Be2CuInS4 (I-42m)

Be2CuInS4 was modelled from Be2CuGaS4 (I-42m; itself a constructed crystal) by replacing Ga by In.

Method
The geometry is from r2SCAN (our DFT code, 500 eV cutoff) under symmetry constraints. Single-point runs followed with G0W0@PBEsol (VASP). Values from PBEsol (our DFT code) follow a separate relaxation.

Computing times, on virtual CPUs of a shared AMD EPYC server
Method | k-points | One run
r2SCAN (our DFT code) | 6×6×6 | 36 s on 1 CPU
PBEsol (our DFT code) | 6×6×6 | 31 s on 1 CPU
r2SCAN+D4 (our DFT code) | 6×6×6 | 2.3 min on 1 CPU
MVS (VASP) | 6×6×6 | not given
HSE06 (our DFT code) | 4×4×4 | 60 s on 1 CPU
M06-SX (VASP) | 4×4×4 | not given
G0W0@PBEsol (VASP) | 4×4×4 | not given
evGW0@PBEsol (VASP) | 3×3×3 | not given
One run is the wall time to compute the 8-atom cell from scratch, at fixed geometry with those k-points, plus any analysis of its bands, orbitals and charges, which differs between methods.

The G0W0@PBEsol gap is rough, as its basis and k-mesh aren't fully converged. The formation energy's elemental references include the S8 molecule.

Structure
The crystal is tetragonal (I-42m). Its primitive cell in extended XYZ format, in Å:
8
Lattice="-2.5715 2.5715 5.3273 2.5715 -2.5715 5.3273 2.5715 2.5715 -5.3273" pbc="T T T"
Be 2.572 0 2.664
Be 0 2.572 2.664
S -1.359 1.359 6.848
S 1.359 1.359 3.807
S 1.359 -1.359 6.848
S 1.212 1.212 -1.52
Cu 0 0 0
In 0 0 5.327

Properties
Band gap (eV): r2SCAN gives 2.06, G0W0@PBEsol gives 2.55, PBEsol gives 1.63
Formation energy (eV/atom): r2SCAN gives −0.898, PBEsol gives −0.767
Volume per atom (Å³): r2SCAN gives 17.61, PBEsol gives 17.24
Mean static permittivity: r2SCAN gives 9.0, PBEsol gives 9.7
Bulk modulus (GPa): PBEsol gives 87

In r2SCAN the gap is direct; the valence edge is mainly S p and Cu d; the conduction edge is mainly In s, S s and S p. The self-consistent evGW0@PBEsol in the program VASP gives a band gap of 2.77 eV. The hybrid M06-SX in the program VASP disagrees on the band gap, giving 3.19 eV.

Stability
At 0 K, r2SCAN finds no imaginary vibration at the zone centre.